Relaxed surfaces of SiZnIn2P4 (I-42m)

Miller indices refer to the conventional cell with roughly a = 5.6 Å, c = 11.2 Å. A slab's termination, or an adsorbate's site, needn't be the most stable one. Unless it was free, the lattice is the bulk crystal's, which may come from another functional.

A (110) slab (6 In, 12 P, 3 Si and 3 Zn atoms), relaxed in r2SCAN+rVV10 with the first 8 atoms held:
24
Lattice="6.8482 0 0 -2.2511 6.4676 0 0 0 24.3435" pbc="T T F"
P 3.304 2.519 11.137
In 3.424 0 11.222
In -1.126 3.234 11.222
P -1.245 5.753 11.307
Si 0 0 13.206
P 0.094 2.263 13.206
Zn 2.299 3.234 13.206
P 2.491 5.635 13.206
P -1.417 5.875 6.925
P 3.196 2.596 7.268
In 3.057 0.112 7.639
In 5.496 3.544 7.639
P 0.197 2.373 9.214
Si 2.305 3.229 9.217
P 2.421 5.502 9.214
Zn -2.185 6.421 9.154
P -1.216 5.732 15.059
P 3.337 2.495 15.255
In -1.084 3.218 15.278
In 1.201 6.433 15.278
Si 1.983 3.458 16.72
Zn 6.559 0.206 16.752
P 0.133 2.488 17.417
P 2.291 5.525 17.417

A (102) slab (12 In, 24 P, 6 Si and 6 Zn atoms), relaxed in r2SCAN+rVV10:
48
Lattice="5.6108 0 0 0 15.8289 0 0 0 24.5466" pbc="T T F"
P 1.428 3.89 6.914
P 1.563 11.685 7.108
P 1.306 8.16 7.189
P 1.111 0.087 7.278
Zn 2.485 1.976 7.737
In 2.489 5.978 7.686
In 2.54 13.94 7.76
Si 2.499 9.841 7.86
In 0.157 3.929 9.103
P 4.343 1.828 9.209
P 4.252 9.782 9.191
In 0.05 11.879 9.196
Si 0.092 0.022 9.259
Zn 0.085 7.86 9.294
P 4.364 14.017 9.439
P 4.258 5.975 9.485
P 1.427 15.764 11.113
P 1.583 7.737 11.186
In 2.901 1.997 11.295
P 1.505 4.111 11.303
Si 2.906 5.89 11.315
Zn 2.873 13.84 11.34
In 2.881 9.9 11.36
P 1.396 11.935 11.373
Zn 0.068 3.937 13.206
P 4.202 5.841 13.174
In 0.076 7.877 13.187
Si 0.101 11.887 13.232
P 4.311 13.665 13.244
In 0.096 15.779 13.252
P 4.232 2.013 13.433
P 4.389 10.04 13.36
P 1.558 3.76 15.107
P 1.453 11.802 15.062
P 1.537 0.119 15.337
Si 2.897 1.926 15.288
Zn 2.89 9.917 15.253
In 2.856 5.897 15.35
P 1.447 7.994 15.356
In 2.962 13.848 15.443
Si 5.304 7.936 16.686
In 5.345 3.837 16.787
Zn 5.291 15.801 16.81
In 5.294 11.799 16.861
P 3.917 1.86 17.268
P 4.368 6.092 17.439
P 4.111 9.617 17.357
P 4.233 13.887 17.632

A (101) slab (12 In, 24 P, 6 Si and 6 Zn atoms), relaxed in r2SCAN+rVV10:
48
Lattice="5.6108 0 0 0 12.4943 0 0 0 29.3798" pbc="T T F"
P 0.846 9.4 7.619
P 3.898 3.134 7.76
Zn 0.01 4.5 8.145
In 2.59 8.099 8.637
In 5.341 1.284 8.771
P 4.236 11.581 8.83
P 1.748 5.576 9.062
Si 0.061 9.993 9.578
Si 2.902 3.719 9.708
P 1.538 2.017 10.346
P 4.301 8.331 10.416
In 2.881 12.385 10.823
In 0.056 6.269 10.918
P 4.254 4.225 11.45
P 1.383 10.45 11.396
Zn 0.06 2.44 12.218
Zn 2.835 8.729 12.256
P 4.175 0.689 12.882
P 1.379 6.964 12.962
In 2.867 4.977 13.434
In 0.05 11.201 13.392
P 1.525 2.92 14.037
P 4.318 9.173 14.088
Si 2.853 1.193 14.652
Si 0.047 7.469 14.728
P 4.331 5.742 15.343
P 1.512 11.984 15.291
In 0.061 3.686 15.946
In 2.856 9.956 15.988
P 4.185 1.698 16.418
P 1.37 7.974 16.498
Zn 0.03 12.428 17.124
Zn 2.866 6.223 17.162
P 1.448 4.438 17.93
P 4.188 10.707 17.984
In 2.862 2.394 18.461
In 0.076 8.772 18.557
P 1.495 0.332 18.963
P 4.344 6.645 19.033
Si 0.096 4.944 19.672
Si 2.866 11.164 19.801
P 4.554 3.087 20.318
In 2.535 7.379 20.608
P 1.431 9.576 20.55
In 5.395 0.564 20.743
Zn 2.815 4.163 21.235
P 1.092 5.529 21.62
P 3.651 11.757 21.761

A (211) slab (10 In, 20 P, 5 Si and 5 Zn atoms), relaxed in r2SCAN+rVV10 with the first 14 atoms held:
40
Lattice="6.8482 0 0 -0.0475 10.4813 0 0 0 26.1609" pbc="T T F"
P 4.597 9.878 11.21
In 5.675 5.235 11.454
P 3.257 5.929 11.646
Si 4.55 1.491 12.066
P 2.444 2.262 12.382
In 3.377 8.229 12.678
P 0.958 8.858 13.027
Zn 2.251 4.485 13.29
P 0.047 5.384 13.658
In 1.126 0.74 13.902
P 5.555 1.434 14.095
Si 6.801 7.478 14.514
P 4.695 8.249 14.83
In 5.675 3.734 15.127
P 4.581 0.863 7.347
Si 6.181 10.095 7.916
P 3.174 7.309 7.957
In 5.646 7.498 8.117
P 2.252 3.973 8.436
Zn 4.233 2.769 8.721
In 3.3 9.67 8.938
P 1.01 0.044 9.324
Si 2.388 5.911 9.555
P 0.263 6.717 9.959
In 1.214 2.436 10.146
P 5.597 2.868 10.623
Zn -0.031 8.96 10.9
P 3.273 4.437 15.319
Zn 4.574 10.456 15.806
P 2.426 0.939 16.174
In 3.422 6.69 16.463
P 0.938 7.472 16.561
Si 2.405 3.141 16.895
P 0.269 3.722 17.281
In 0.675 9.926 17.258
Zn 6.384 5.903 17.69
P 5.271 10.236 18.131
In 5.404 2.198 18.307
P 4.297 5.876 18.7
P 3.513 3.771 18.829

A (101) slab (18 In, 36 P, 9 Si and 9 Zn atoms), relaxed in r2SCAN+rVV10 with the first 36 atoms held:
72
Lattice="6.8482 0 0 0.0475 15.3553 0 0 0 30.1326" pbc="T T F"
In 3.424 1.538 11.683
In 5.723 6.656 11.683
In 1.173 11.775 11.683
P 2.204 3.689 12.183
P 4.503 8.807 12.183
P 6.801 13.926 12.183
Zn 6.848 3.075 12.936
Zn 2.299 8.194 12.936
Zn 4.597 13.312 12.936
P 3.544 0.012 13.689
P 5.842 5.13 13.689
P 1.293 10.249 13.689
In 3.424 4.613 14.189
In 5.723 9.731 14.189
In 1.173 14.85 14.189
P 6.655 1.558 14.797
P 2.106 6.677 14.797
P 4.404 11.795 14.797
Si 4.55 1.032 15.443
Si 6.848 6.151 15.443
Si 2.299 11.269 15.443
P 3.544 2.956 16.088
P 5.842 8.074 16.088
P 1.293 13.193 16.088
In 1.126 2.57 16.696
In 3.424 7.688 16.696
In 5.723 12.807 16.696
P 6.754 4.721 17.197
P 2.204 9.84 17.197
P 4.503 14.958 17.197
Zn 4.55 4.108 17.949
Zn 6.848 9.226 17.949
Zn 2.299 14.344 17.949
P 1.245 1.044 18.702
P 3.544 6.163 18.702
P 5.842 11.281 18.702
P 4.853 1.622 7.558
P 1.528 4.263 8.426
P 5.737 15.08 8.402
Zn 2.79 2.267 8.457
P 3.681 9.527 8.488
Zn 4.179 7.38 8.855
In 6.077 3.331 8.978
In 1.437 8.977 9.537
In 3.767 14.022 9.493
P 6.699 10.877 9.655
P 2.006 0.471 9.793
P 4.515 5.384 9.805
Si 2.319 5.018 10.355
Si 4.684 10.218 10.411
Si 6.73 0.1 10.47
P 1.324 6.985 11.047
P 3.621 12.123 11.085
P 5.854 2.026 11.167
In 5.632 0.648 19.187
In 1.158 5.632 19.249
In 3.498 10.579 19.344
P 2.112 12.755 19.715
P 6.696 7.734 19.801
P 4.259 2.688 19.908
Si 4.611 7.107 20.43
Si 2.096 2.184 20.486
Si 6.879 12.177 20.52
P 5.716 14.124 21.01
In 5.435 4.575 21.18
P 1.134 4.082 21.267
P 3.666 8.928 21.38
In 1.141 9.169 21.448
In 3.23 14.171 21.414
Zn 0.402 15.306 22.11
P 2.31 0.965 22.433
P 0.159 11.205 22.437
